Relaxed structures from a DFT study of the coincidence interface of IrAl(110) with O-terminated α-quartz SiO2(0001)

They can include metastable forms and reference structures, such as a clean host or a free molecule. Learned potentials proposed many of the starting structures, and made any amorphous part.

A slab (Al40Ir40O72Si30), relaxed in r2SCAN with the first 18 atoms held:
182
Lattice="0 8.4671 0 -14.9678 0 0 0 0 30.2683" pbc="T T F"
Si -10.51 2.596 23.102
Si -5.521 2.596 23.102
Si -0.532 2.596 23.102
Si -13.005 6.83 23.102
Si -8.016 6.83 23.102
Si -3.026 6.83 23.102
O -11.991 2.36 23.741
O -7.002 2.36 23.741
O -2.013 2.36 23.741
O -14.486 6.593 23.741
O -9.497 6.593 23.741
O -4.508 6.593 23.741
O -14.486 3.095 24.268
O -9.497 3.095 24.268
O -4.508 3.095 24.268
O -11.991 7.328 24.268
O -7.002 7.328 24.268
O -2.013 7.328 24.268
Al -0.926 3.084 6.627
Al -3.953 7.319 6.65
Al -0.913 7.315 6.637
Al -12.864 3.089 6.676
Al -9.899 3.085 6.702
Al -6.948 3.088 6.697
Al -3.943 3.08 6.656
Al -12.87 7.317 6.667
Al -9.902 7.323 6.699
Al -6.956 7.318 6.653
Ir -14.377 0.969 6.844
Ir -2.433 0.954 6.827
Ir -14.381 5.204 6.837
Ir -2.439 5.206 6.824
Ir -11.388 0.971 6.902
Ir -8.42 0.972 6.924
Ir -5.449 0.975 6.873
Ir -11.381 5.202 6.901
Ir -8.421 5.209 6.924
Ir -5.444 5.196 6.876
Al -0.921 0.965 8.831
Ir -2.419 3.069 8.835
Al -0.927 5.196 8.826
Al -12.908 0.971 8.886
Al -9.902 0.966 8.937
Al -6.926 0.971 8.91
Al -3.92 0.969 8.866
Ir -14.399 3.091 8.871
Ir -5.425 3.087 8.935
Al -12.901 5.202 8.883
Al -9.908 5.202 8.94
Al -6.912 5.191 8.936
Al -3.926 5.193 8.854
Ir -14.39 7.314 8.886
Ir -11.412 7.319 8.95
Ir -5.46 7.311 8.872
Ir -2.42 7.316 8.864
Ir -11.39 3.091 8.961
Ir -8.418 3.101 8.981
Ir -8.412 7.305 8.985
Al -3.983 7.344 10.829
Ir -5.422 0.944 10.95
Ir -2.4 0.983 10.948
Al -3.895 3.095 10.941
Ir -2.401 5.15 10.87
Ir -14.416 5.212 10.931
Al -0.918 7.348 10.943
Ir -14.393 0.973 10.959
Ir -11.422 0.974 10.995
Ir -8.417 0.997 11.047
Al -12.938 3.098 10.964
Al -6.901 3.075 11.031
Al -0.909 3.058 10.959
Ir -11.413 5.21 11.041
Ir -5.398 5.238 11.038
Al -12.934 7.317 11.035
Al -9.919 7.322 11.01
Al -6.929 7.34 11.049
Al -9.901 3.089 11.099
Ir -8.395 5.166 11.107
Ir -2.601 7.037 12.789
Ir -5.354 2.886 12.929
Ir -14.449 3.167 12.938
Ir -2.414 3.158 12.94
Ir -11.527 3.035 12.989
Ir -14.532 7.249 12.994
Ir -11.402 7.323 12.995
Ir -8.466 7.308 13.016
Ir -5.335 7.351 12.966
Al -10.007 1.131 13.125
Ir -8.255 3.008 13.144
Al -12.98 0.912 13.205
Al -3.618 0.967 13.179
Al -13.052 5.276 13.202
Al -6.814 5.311 13.239
Al -9.875 5.11 13.264
Al -0.913 5.229 13.445
Al -3.959 5.055 13.71
Al -6.504 0.911 13.929
O -9.563 0.081 14.505
O -12.408 4.291 14.594
O -13.65 1.597 14.721
O -7.691 4.492 14.662
O -5.44 5.378 14.758
O -10.422 5.82 14.814
O -2.967 0.796 14.91
O -3.033 3.983 14.922
O -7.712 1.659 15.011
Al -1.872 7.499 15.03
O -0.229 8.075 14.953
O -5.419 8.37 15.018
O -1.231 5.743 15.27
Si -14.192 0.547 15.831
Si -8.775 0.682 15.817
Si -6.524 4.682 15.828
Si -11.411 4.916 15.752
Si -4.144 0.293 15.943
Si -1.96 4.505 16.042
O -5.733 3.433 16.445
O -3.155 7.478 16.446
O -0.83 3.47 16.457
O -10.539 3.8 16.489
O -7.957 7.984 16.536
O -12.986 8.153 16.46
O -9.821 1.367 16.801
O -12.346 5.678 16.794
O -0.115 1.099 17.044
O -7.157 5.579 16.985
O -4.656 1.17 17.158
O -2.747 5.083 17.314
Si -10.377 2.657 17.629
Si -12.863 6.984 17.596
Si -0.527 2.497 17.738
Si -7.88 6.855 17.703
Si -5.418 2.499 17.755
Si -3.049 6.554 17.891
O -14.308 6.675 18.244
O -11.8 2.342 18.297
O -9.353 6.538 18.256
O -6.837 2.181 18.417
O -1.916 2.292 18.499
O -4.513 6.627 18.457
O -14.298 3.085 18.619
O -9.27 3.11 18.691
O -1.851 7.207 18.696
O -11.787 7.406 18.697
O -4.385 3.168 18.772
O -6.939 7.391 18.879
Si -12.891 2.842 19.418
Si -10.377 7.083 19.432
Si -0.387 7.069 19.438
Si -7.89 2.836 19.501
Si -2.982 2.906 19.568
Si -5.527 7.165 19.629
O -9.833 0.003 20.029
O -12.412 4.242 20.035
O -7.343 4.255 20.022
O -14.951 0.018 20.06
O -4.967 0.105 20.13
O -2.459 4.327 20.091
O -13.058 1.713 20.536
O -0.481 5.924 20.547
O -10.538 5.953 20.55
O -8.067 1.787 20.685
O -3.13 1.83 20.732
O -5.58 6.037 20.747
Si -14 0.608 21.27
Si -8.996 0.608 21.304
Si -11.493 4.839 21.26
Si -6.516 4.836 21.32
Si -1.469 4.862 21.29
Si -4.024 0.635 21.362
O -10.572 3.664 21.843
O -5.57 3.654 21.845
O -0.578 3.656 21.837
O -13.075 7.902 21.844
O -3.084 7.903 21.845
O -8.05 7.908 21.861
O -14.938 1.242 22.391
O -9.985 1.215 22.4
O -7.513 5.434 22.411
O -12.438 5.483 22.374
O -2.403 5.501 22.406
O -4.985 1.193 22.497

A slab (Al42Ir42O72Si30), relaxed in r2SCAN with the first 18 atoms held:
186
Lattice="0 8.4671 0 -14.9678 0 0 0 0 30.2683" pbc="T T F"
Si -10.51 2.596 23.102
Si -5.521 2.596 23.102
Si -0.532 2.596 23.102
Si -13.005 6.83 23.102
Si -8.016 6.83 23.102
Si -3.026 6.83 23.102
O -11.991 2.36 23.741
O -7.002 2.36 23.741
O -2.013 2.36 23.741
O -14.486 6.593 23.741
O -9.497 6.593 23.741
O -4.508 6.593 23.741
O -14.486 3.095 24.268
O -9.497 3.095 24.268
O -4.508 3.095 24.268
O -11.991 7.328 24.268
O -7.002 7.328 24.268
O -2.013 7.328 24.268
Al -13.354 3.039 6.207
Al -10.36 3.037 6.21
Al -7.367 3.045 6.225
Al -4.394 3.031 6.227
Al -1.39 3.043 6.226
Al -13.358 7.276 6.22
Al -10.351 7.277 6.236
Al -7.369 7.267 6.235
Al -4.388 7.281 6.238
Al -1.402 7.273 6.226
Ir -14.863 0.923 6.405
Ir -11.848 0.923 6.412
Ir -8.861 0.921 6.437
Ir -5.889 0.927 6.449
Ir -2.894 0.922 6.435
Ir -14.868 5.155 6.419
Ir -11.856 5.163 6.408
Ir -8.868 5.161 6.413
Ir -5.861 5.153 6.425
Ir -2.893 5.161 6.434
Al -13.337 0.923 8.417
Al -1.388 0.924 8.43
Ir -11.859 3.037 8.448
Al -7.366 5.15 8.421
Al -13.364 5.155 8.41
Al -10.363 5.151 8.428
Al -1.389 5.159 8.445
Ir -14.855 7.289 8.446
Al -10.363 0.92 8.456
Al -7.378 0.917 8.465
Al -4.401 0.916 8.456
Ir -14.843 3.028 8.45
Ir -8.871 3.038 8.462
Ir -5.881 3.048 8.501
Ir -2.895 3.045 8.469
Al -4.378 5.158 8.463
Ir -11.854 7.278 8.46
Ir -8.864 7.265 8.483
Ir -5.888 7.256 8.472
Ir -2.89 7.27 8.487
Ir -14.846 0.925 10.527
Ir -11.864 0.935 10.548
Ir -8.881 0.884 10.541
Ir -5.895 0.896 10.544
Ir -2.882 0.92 10.532
Al -7.408 3.013 10.542
Al -1.374 3.068 10.478
Ir -14.84 5.158 10.494
Ir -11.866 5.16 10.494
Ir -8.839 5.152 10.507
Al -13.367 7.274 10.503
Al -1.361 7.256 10.534
Al -10.368 3.027 10.551
Al -4.386 3.036 10.553
Al -13.329 3.055 10.551
Ir -5.885 5.191 10.593
Ir -2.932 5.178 10.609
Al -10.373 7.279 10.57
Al -7.346 7.29 10.602
Al -4.431 7.291 10.566
Ir -5.911 2.884 12.532
Ir -8.885 2.995 12.54
Ir -2.816 3.037 12.5
Ir -14.881 3.122 12.486
Ir -14.809 7.149 12.532
Ir -2.863 7.253 12.538
Ir -11.848 2.942 12.579
Al -10.359 5.189 12.59
Ir -11.957 7.223 12.568
Ir -8.818 7.237 12.599
Ir -5.847 7.411 12.702
Ir -1.32 0.905 12.753
Al -10.365 0.808 12.939
Al -4.22 0.926 12.923
Al -7.237 5.101 12.878
Ir -4.431 5.113 12.924
Al -13.513 0.953 12.964
Al -1.426 5.147 13.025
Al -13.253 5.08 13.162
Al -7.454 0.942 13.39
O -12.347 4.229 14.518
O -4.261 1.257 14.746
O -13.319 0.841 14.811
Al -4.361 3.136 14.844
O -7.507 4.995 14.782
Al -1.889 7.285 14.798
O -1.507 5.471 14.862
Al -8.82 6.294 14.854
O -5.716 7.562 14.948
Al -11.963 7.998 14.863
O -4.867 4.978 15.048
O -10.406 0.351 15.051
O -7.922 1.27 15.09
O -10.355 5.716 15.447
O -2.798 3.246 15.573
O -0.521 7.886 15.649
Si -4.686 0.017 15.735
Si -11.44 4.577 15.837
Si -9.041 0.537 15.947
Si -6.271 4.754 15.85
Si -14.223 0.253 16.051
Si -1.819 4.391 16.072
O -3.229 7.626 16.165
O -5.748 3.19 16.273
O -8.392 7.442 16.298
O -10.652 3.284 16.393
O -12.923 7.655 16.437
O -0.438 3.73 16.58
O -12.429 5.17 16.988
O -5.163 0.774 17.086
O -14.533 1.301 17.186
O -2.489 5.313 17.217
O -6.918 5.438 17.164
O -9.543 1.126 17.341
Si -5.511 2.247 17.683
Si -12.823 6.543 17.735
Si -7.824 6.678 17.744
Si -2.956 6.777 17.665
Si -10.35 2.484 17.786
Si -0.27 2.642 17.785
O -14.292 6.577 18.343
O -4.396 6.717 18.327
O -6.915 2.29 18.409
O -1.73 2.33 18.377
O -11.766 2.206 18.479
O -4.286 2.867 18.506
O -9.189 6.344 18.483
O -1.797 7.461 18.531
O -9.329 3.265 18.742
O -11.664 7.121 18.656
O -6.848 7.528 18.663
O -14.214 3.217 18.855
Si -2.908 2.79 19.413
Si -0.45 7.118 19.424
Si -7.945 2.904 19.526
Si -10.288 6.997 19.526
Si -5.457 7.201 19.482
Si -12.807 2.855 19.571
O -2.553 4.223 20.042
O -9.854 8.456 20.019
O -14.895 0.027 20.053
O -4.969 0.119 20.087
O -12.257 4.278 20.065
O -7.375 4.294 20.059
O -0.702 5.959 20.484
O -3.034 1.708 20.575
O -5.59 6.037 20.56
O -13.024 1.76 20.707
O -8.116 1.798 20.656
O -10.461 6.01 20.753
Si -1.59 4.814 21.246
Si -13.995 0.605 21.31
Si -9.017 0.608 21.301
Si -3.992 0.626 21.307
Si -6.472 4.872 21.296
Si -11.43 4.86 21.355
O -5.55 3.684 21.845
O -0.634 3.659 21.821
O -13.073 7.873 21.83
O -3.089 7.884 21.828
O -10.502 3.671 21.871
O -8.064 7.914 21.853
O -10.011 1.208 22.389
O -4.932 1.245 22.426
O 0.001 1.219 22.41
O -12.447 5.451 22.423
O -7.438 5.478 22.403
O -2.495 5.465 22.383

A slab (Al43Ir43O72Si30), relaxed in r2SCAN with the first 18 atoms held:
188
Lattice="0 8.4671 0 -14.9678 0 0 0 0 30.2683" pbc="T T F"
Si -11.941 1.637 23.102
Si -6.952 1.637 23.102
Si -1.963 1.637 23.102
Si -14.436 5.871 23.102
Si -9.447 5.871 23.102
Si -4.458 5.871 23.102
O -10.46 1.874 23.741
O -5.471 1.874 23.741
O -0.482 1.874 23.741
O -12.955 6.107 23.741
O -7.966 6.107 23.741
O -2.976 6.107 23.741
O -12.955 1.139 24.268
O -7.966 1.139 24.268
O -2.976 1.139 24.268
O -10.46 5.372 24.268
O -5.471 5.372 24.268
O -0.482 5.372 24.268
Al -12.548 6.308 5.85
Al -12.531 2.09 5.861
Al -9.563 2.08 5.863
Al -6.566 2.091 5.86
Al -3.577 2.088 5.856
Al -0.577 2.075 5.864
Al -9.541 6.326 5.866
Al -6.573 6.316 5.865
Al -3.58 6.316 5.858
Al -0.569 6.32 5.851
Ir -14.056 4.196 6.04
Ir -5.069 8.438 6.036
Ir -2.071 8.431 6.037
Ir -11.034 4.203 6.053
Ir -8.067 4.203 6.065
Ir -5.068 4.204 6.061
Ir -2.075 4.2 6.054
Ir -14.034 8.428 6.051
Ir -11.055 8.439 6.07
Ir -8.06 8.433 6.064
Al -12.54 4.196 8.038
Al -3.557 8.437 8.042
Ir -14.042 2.075 8.091
Ir -11.053 2.089 8.119
Ir -8.064 2.103 8.1
Ir -5.069 2.074 8.092
Ir -2.081 2.095 8.094
Al -9.558 4.203 8.107
Al -6.552 4.209 8.078
Al -3.585 4.204 8.083
Al -0.578 4.197 8.07
Ir -14.043 6.316 8.081
Ir -11.047 6.311 8.1
Ir -8.053 6.31 8.118
Ir -5.072 6.337 8.088
Ir -2.073 6.306 8.093
Al -12.548 8.435 8.086
Al -9.548 8.438 8.075
Al -6.572 8.44 8.067
Al -0.579 8.435 8.051
Ir -14.009 4.211 10.106
Ir -5.085 4.209 10.149
Al -12.533 6.316 10.143
Ir -5.041 8.434 10.149
Ir -2.087 8.433 10.129
Al -12.574 2.069 10.203
Al -9.534 2.056 10.202
Al -6.595 2.089 10.153
Al -3.589 2.108 10.2
Al -0.57 2.062 10.152
Ir -11.064 4.159 10.222
Ir -8.063 4.227 10.209
Ir -2.046 4.185 10.197
Al -9.582 6.338 10.177
Al -6.532 6.312 10.224
Al -3.595 6.293 10.169
Al -0.57 6.329 10.169
Ir -14.051 8.409 10.165
Ir -11.049 8.446 10.172
Ir -8.039 8.429 10.155
Ir -2.12 6.365 12.14
Ir -8.045 2.04 12.202
Ir -14.121 2.056 12.175
Ir -2.015 2.079 12.21
Ir -5.195 2.291 12.21
Ir -11.102 6.322 12.159
Ir -8.131 6.457 12.219
Al -12.57 0.029 12.33
Ir -11.055 2.033 12.277
Ir -4.993 6.158 12.307
Ir -13.943 6.371 12.254
Al -6.412 8.399 12.339
Ir -9.585 4.218 12.421
Ir -0.496 4.366 12.412
Ir -3.566 0.075 12.487
Al -12.616 4.134 12.762
Al -0.622 8.398 12.836
Al -3.426 4.181 12.858
Al -9.658 8.444 12.871
Al -6.845 4.316 13.04
Al -1.224 3.179 14.345
Al -4.637 1.403 14.397
Al -3.895 7.079 14.413
Al -11.125 2.524 14.664
O -12.513 3.788 14.679
O -2.807 4.017 14.713
O -7.61 4.502 14.715
Al -8.497 6.369 14.688
Al -13.871 6.793 14.67
O -9.882 7.892 14.675
O -0.292 8.026 14.693
O -5.05 8.303 15.175
O -12.403 7.33 15.413
O -9.688 2.934 15.507
O -2.566 6.984 15.54
O -0.001 2.988 15.556
O -4.682 2.538 15.683
O -7.291 7.059 15.663
Si -11.063 8.075 15.824
Si -13.66 3.834 15.872
Si -8.53 3.922 15.933
Si -1.386 7.974 15.956
O -11.607 1.219 16.089
Si -3.73 3.753 16.074
O -14.192 5.426 16.116
O -9.31 5.411 16.232
O -1.97 0.973 16.32
Si -6.238 8.031 16.296
O -4.53 5.111 16.448
O -6.924 0.983 16.571
O -12.8 3.308 17.134
O -0.391 7.469 17.143
O -2.669 3.32 17.212
O -7.664 3.404 17.172
O -10.329 7.593 17.18
O -5.38 7.402 17.494
Si -12.129 1.904 17.628
Si -2.178 1.85 17.718
Si -14.653 6.116 17.672
Si -9.657 6.198 17.706
Si -7.153 1.991 17.824
Si -4.725 5.968 17.856
O -13.262 1.069 18.384
O -0.761 1.945 18.436
O -13.255 6.247 18.406
O -10.794 2.057 18.461
O -0.767 5.277 18.489
O -10.779 5.4 18.516
O -3.272 6.133 18.494
O -8.26 6.276 18.466
O -3.318 1.166 18.607
O -5.767 2.133 18.599
O -8.305 1.336 18.717
O -5.798 5.225 18.778
Si -14.554 1.36 19.394
Si -12.115 5.652 19.437
Si -4.639 1.418 19.538
Si -9.693 1.454 19.529
Si -7.19 5.599 19.534
Si -2.087 5.566 19.454
O -12.547 4.234 20.019
O -7.758 4.191 20.042
O -0.004 8.422 20.03
O -10.116 8.457 20.018
O -2.51 4.161 20.086
O -5.12 8.458 20.081
O -14.27 2.449 20.519
O -11.897 6.719 20.591
O -1.806 6.687 20.552
O -4.347 2.437 20.725
O -9.565 2.465 20.749
O -6.95 6.683 20.677
Si -13.426 3.623 21.269
Si -8.56 3.593 21.341
Si -3.434 3.622 21.334
Si -6.003 7.843 21.316
Si -10.969 7.856 21.291
Si -0.934 7.86 21.269
O -1.871 0.576 21.822
O -14.375 4.781 21.843
O -4.374 4.813 21.84
O -11.904 0.553 21.858
O -6.935 0.552 21.867
O -9.463 4.786 21.883
O -12.472 3.003 22.382
O -7.519 2.995 22.387
O -14.964 7.239 22.395
O -9.983 7.235 22.375
O -5.016 7.235 22.408
O -2.471 3.036 22.456

A slab (Al44Ir44O72Si30), relaxed in r2SCAN with the first 18 atoms held:
190
Lattice="0 8.4671 0 -14.9678 0 0 0 0 30.2683" pbc="T T F"
Si -11.941 1.637 23.102
Si -6.952 1.637 23.102
Si -1.963 1.637 23.102
Si -14.436 5.871 23.102
Si -9.447 5.871 23.102
Si -4.458 5.871 23.102
O -10.46 1.874 23.741
O -5.471 1.874 23.741
O -0.482 1.874 23.741
O -12.955 6.107 23.741
O -7.966 6.107 23.741
O -2.976 6.107 23.741
O -12.955 1.139 24.268
O -7.966 1.139 24.268
O -2.976 1.139 24.268
O -10.46 5.372 24.268
O -5.471 5.372 24.268
O -0.482 5.372 24.268
Al -0.299 2.066 5.649
Al -12.263 6.306 5.627
Al -3.316 6.304 5.643
Al -0.292 6.304 5.637
Al -12.248 2.068 5.675
Al -9.285 2.071 5.672
Al -6.307 2.076 5.687
Al -3.316 2.069 5.663
Al -9.278 6.314 5.653
Al -6.306 6.309 5.654
Ir -13.763 4.183 5.822
Ir -10.78 4.183 5.836
Ir -7.796 4.189 5.832
Ir -4.795 4.189 5.837
Ir -1.8 4.187 5.825
Ir -13.765 8.421 5.845
Ir -1.803 8.415 5.837
Ir -10.776 8.422 5.859
Ir -7.785 8.434 5.873
Ir -4.804 8.424 5.865
Al -12.256 4.186 7.849
Al -9.316 4.2 7.842
Al -6.293 4.193 7.822
Al -3.302 4.18 7.844
Al -0.283 4.183 7.822
Al -3.283 8.42 7.848
Ir -13.769 2.065 7.884
Ir -10.761 2.07 7.923
Ir -7.807 2.097 7.929
Ir -4.81 2.069 7.926
Ir -1.8 2.072 7.87
Ir -13.749 6.311 7.86
Ir -10.789 6.323 7.885
Ir -7.803 6.314 7.895
Ir -4.808 6.306 7.891
Ir -1.798 6.29 7.868
Al -12.272 8.438 7.885
Al -9.278 8.438 7.892
Al -6.307 8.435 7.898
Al -0.303 8.422 7.858
Ir -13.768 4.183 9.897
Ir -7.805 4.246 9.893
Ir -4.822 4.187 9.943
Ir -1.759 4.162 9.931
Al -3.321 6.282 9.935
Al -0.261 6.324 9.885
Ir -1.818 8.41 9.95
Ir -10.779 0.005 9.986
Al -0.337 2.032 9.959
Al -12.277 2.101 9.987
Al -3.268 2.062 9.974
Ir -10.752 4.175 9.959
Al -12.253 6.286 9.976
Al -9.359 6.341 9.968
Al -6.287 6.333 10.016
Ir -13.752 8.418 9.973
Ir -4.75 8.407 9.965
Ir -7.792 8.465 9.979
Al -6.372 2.082 10.059
Al -9.241 2.068 10.169
Ir -13.86 2.104 11.942
Ir -1.777 6.279 11.876
Ir -4.797 2.098 11.988
Ir -10.85 6.232 12.02
Ir -13.768 6.366 11.995
Ir -7.919 6.548 12.007
Ir -1.807 2.048 12.115
Al -3.232 4.112 12.06
Ir -6.49 4.163 12.136
Ir -10.877 2.316 12.156
Al -9.145 4.212 12.154
Ir -0.194 4.303 12.246
Ir -4.727 6.137 12.154
Al -5.985 8.307 12.166
Ir -12.365 0.127 12.323
Ir -3.253 8.344 12.434
Ir -7.701 1.525 12.553
Al -9.831 0.006 12.739
Al -0.45 8.398 12.678
Al -12.514 4.237 12.802
Al -6.745 5.799 14.025
Al -2.877 6.234 14.061
Al -6.317 2.975 14.163
Al -1.121 3.36 14.219
Al -13.298 7.449 14.232
Al -3.915 1.284 14.253
Al -11.062 2.567 14.62
O -14.966 8.169 14.561
Al -7.951 0.357 14.676
O -12.438 3.818 14.677
O -2.62 4.38 14.775
O -9.691 8.394 14.78
O -4.696 2.814 15.13
O -7.19 4.363 15.136
O -6.879 7.289 15.105
O -4.651 0.254 15.431
O -14.903 3.012 15.442
O -9.557 3.03 15.353
O -2.152 6.894 15.472
O -12.109 7.266 15.476
Si -1.063 7.989 15.846
Si -13.616 3.866 15.877
Si -3.684 3.858 15.926
Si -10.88 8.173 15.914
O -11.536 1.268 16.13
Si -8.515 3.988 16.087
O -1.86 0.913 16.197
O -14.139 5.353 16.247
Si -5.887 8.11 16.165
O -7.114 0.804 16.404
O -4.561 5.099 16.444
O -9.258 5.349 16.483
O -2.817 3.128 17.05
O -12.748 3.301 17.129
O -0.132 7.58 17.097
O -10.123 7.668 17.236
O -7.781 3.203 17.292
O -5.474 7.313 17.456
Si -2.14 1.743 17.605
Si -14.548 6.146 17.644
Si -12.085 1.93 17.657
Si -7.224 1.797 17.821
Si -9.579 6.231 17.826
Si -4.721 5.93 17.87
O -5.717 1.825 18.329
O -0.743 1.948 18.344
O -13.212 1.106 18.433
O -3.242 1.041 18.539
O -10.716 2.041 18.461
O -0.755 5.406 18.46
O -3.265 6.155 18.453
O -13.211 6.3 18.495
O -8.17 6.341 18.574
O -10.721 5.523 18.681
O -8.274 1.108 18.782
O -5.764 5.18 18.81
Si -4.577 1.34 19.438
Si -14.559 1.384 19.367
Si -2.058 5.623 19.43
Si -12.113 5.672 19.521
Si -9.688 1.375 19.561
Si -7.137 5.588 19.604
O -12.536 4.214 20.022
O -2.488 4.21 20.048
O -10.192 8.405 20.036
O -0.026 8.456 20.013
O -7.724 4.174 20.069
O -5.056 8.429 20.089
O -14.327 2.485 20.494
O -4.375 2.518 20.491
O -1.839 6.731 20.55
O -9.505 2.415 20.747
O -6.854 6.641 20.759
O -11.961 6.667 20.751
Si -13.443 3.62 21.261
Si -3.451 3.637 21.253
Si -11.008 7.828 21.347
Si -5.947 7.854 21.347
Si -0.929 7.875 21.263
Si -8.554 3.584 21.355
O -6.898 0.572 21.843
O -1.871 0.572 21.831
O -14.38 4.782 21.843
O -4.381 4.819 21.816
O -11.923 0.553 21.871
O -9.467 4.783 21.874
O -12.493 2.989 22.372
O -7.521 3.004 22.414
O -2.54 2.982 22.38
O -14.955 7.236 22.376
O -9.968 7.252 22.402
O -4.963 7.275 22.452

A slab (Al45Ir45O72Si30), relaxed in r2SCAN with the first 18 atoms held:
192
Lattice="0 8.4671 0 -14.9678 0 0 0 0 30.2683" pbc="T T F"
Si -11.941 1.637 23.102
Si -6.952 1.637 23.102
Si -1.963 1.637 23.102
Si -14.436 5.871 23.102
Si -9.447 5.871 23.102
Si -4.458 5.871 23.102
O -10.46 1.874 23.741
O -5.471 1.874 23.741
O -0.482 1.874 23.741
O -12.955 6.107 23.741
O -7.966 6.107 23.741
O -2.976 6.107 23.741
O -12.955 1.139 24.268
O -7.966 1.139 24.268
O -2.976 1.139 24.268
O -10.46 5.372 24.268
O -5.471 5.372 24.268
O -0.482 5.372 24.268
Al -14.924 2.374 5.479
Al -11.894 2.387 5.512
Al -8.929 2.378 5.539
Al -5.972 2.374 5.523
Al -2.996 2.369 5.491
Al -14.928 6.614 5.473
Al -11.897 6.618 5.496
Al -8.929 6.626 5.529
Al -5.979 6.613 5.518
Al -2.985 6.607 5.48
Ir -1.468 4.491 5.634
Ir -13.427 0.263 5.671
Ir -10.428 0.272 5.721
Ir -7.445 0.272 5.742
Ir -4.464 0.253 5.712
Ir -1.479 0.255 5.679
Ir -13.409 4.5 5.657
Ir -10.416 4.508 5.72
Ir -7.461 4.49 5.707
Ir -4.466 4.489 5.674
Al -14.931 4.491 7.624
Al -2.968 0.248 7.729
Al -14.935 0.259 7.691
Al -11.963 0.275 7.688
Ir -13.426 2.39 7.705
Ir -1.473 2.374 7.683
Al -11.916 4.5 7.715
Al -8.938 4.504 7.744
Al -5.948 4.491 7.681
Al -2.959 4.479 7.667
Ir -13.421 6.609 7.7
Ir -4.462 6.594 7.735
Ir -1.468 6.593 7.689
Al -8.937 0.273 7.754
Al -5.937 0.256 7.754
Ir -10.424 2.393 7.785
Ir -7.44 2.392 7.805
Ir -4.47 2.366 7.762
Ir -10.434 6.622 7.78
Ir -7.454 6.614 7.773
Al -0.002 2.328 9.726
Ir -13.461 4.505 9.749
Ir -1.417 4.469 9.746
Al -14.929 6.642 9.723
Ir -1.472 0.238 9.783
Ir -13.415 0.271 9.79
Ir -10.51 0.299 9.796
Ir -7.441 0.266 9.825
Al -2.94 2.338 9.789
Al -11.95 2.407 9.833
Ir -7.39 4.55 9.83
Ir -4.456 4.467 9.768
Al -11.943 6.616 9.824
Al -2.976 6.594 9.781
Ir -4.426 0.219 9.858
Al -5.98 2.346 9.947
Al -8.878 2.389 9.924
Ir -10.409 4.492 9.879
Al -8.967 6.623 9.903
Al -5.903 6.637 9.872
Al -9.157 0.214 11.791
Ir -1.42 2.319 11.845
Ir -13.56 2.422 11.765
Al -2.905 4.361 11.838
Ir -1.482 6.603 11.753
Ir -13.529 6.699 11.817
Ir -4.389 2.299 11.851
Ir -10.411 2.451 11.978
Al -12.168 4.582 12.02
Ir -4.348 6.453 11.962
Ir -10.528 6.616 11.951
Ir -7.375 6.842 11.985
Al -8.497 4.379 12.072
Ir -5.937 4.373 12.15
Ir -14.949 4.603 12.185
Ir -12.105 0.381 12.323
Ir -7.288 1.767 12.342
Ir -2.901 0.229 12.522
Al -0.233 0.209 12.657
Al -5.466 0.071 12.841
Ir -10.233 4.662 13.635
Al -12.149 2.363 13.815
Al -2.631 6.264 13.886
Al -8.915 6.995 14.012
Al -9.081 1.705 14.076
Al -6.013 2.949 14.107
Al -0.942 3.494 14.066
Al -6.554 5.637 14.077
Al -13.147 7.539 14.128
O -2.49 4.41 14.648
O -14.832 8.293 14.559
Al -3.543 0.977 14.693
O -5.165 0.116 14.811
O -9.623 0.052 14.865
O -12.524 3.66 14.882
O -4.397 2.623 15.154
O -9.333 2.991 15.234
O -6.973 4.203 15.179
O -7.178 6.935 15.198
O -0.021 2.974 15.44
O -2.065 6.911 15.376
O -11.99 7.204 15.366
Si -3.491 3.856 15.837
Si -0.981 8.007 15.768
Si -13.688 3.766 16.012
Si -6.213 8.033 15.962
Si -10.887 8.195 15.974
O -2.061 0.861 16.097
Si -8.331 3.909 16.114
O -11.653 1.118 16.333
O -4.461 5.039 16.323
O -14.197 5.28 16.326
O -7.095 0.798 16.49
O -9.159 5.23 16.503
O -2.618 3.21 17.013
O -5.29 7.367 17.089
O -0.132 7.603 17.066
O -10.098 7.547 17.208
O -12.957 3.17 17.329
O -7.753 3.155 17.388
Si -2.102 1.779 17.587
Si -4.687 5.976 17.688
Si -14.556 6.161 17.664
Si -12.107 1.86 17.762
Si -9.575 6.136 17.822
Si -7.187 1.721 17.865
O -0.656 1.813 18.226
O -5.697 1.871 18.409
O -3.267 6.181 18.371
O -3.225 1.126 18.512
O -10.709 2.074 18.514
O -0.767 5.478 18.515
O -13.208 6.327 18.496
O -13.144 0.992 18.634
O -5.787 5.303 18.624
O -10.744 5.435 18.647
O -8.203 6.327 18.61
O -8.251 1.071 18.843
Si -14.55 1.325 19.402
Si -2.113 5.654 19.42
Si -4.553 1.359 19.46
Si -12.12 5.65 19.508
Si -9.668 1.392 19.585
Si -7.094 5.606 19.567
O -12.588 4.211 20.022
O -2.532 4.224 20.012
O -0.106 8.423 20.029
O -7.608 4.184 20.088
O -10.194 8.429 20.063
O -4.994 8.417 20.072
O -14.417 2.489 20.488
O -4.34 2.49 20.556
O -1.952 6.736 20.576
O -11.925 6.642 20.736
O -6.788 6.652 20.721
O -9.453 2.444 20.757
Si -13.489 3.604 21.252
Si -8.493 3.609 21.347
Si -3.432 3.644 21.267
Si -5.905 7.866 21.332
Si -0.999 7.851 21.282
Si -11.008 7.823 21.35
O -6.861 0.583 21.83
O -1.917 0.568 21.843
O -4.378 4.817 21.821
O -11.942 0.527 21.893
O -14.403 4.774 21.854
O -9.418 4.808 21.853
O -12.522 2.962 22.345
O -7.496 3.019 22.435
O -2.492 3.008 22.383
O -0.033 7.219 22.376
O -9.974 7.254 22.419
O -4.947 7.282 22.457
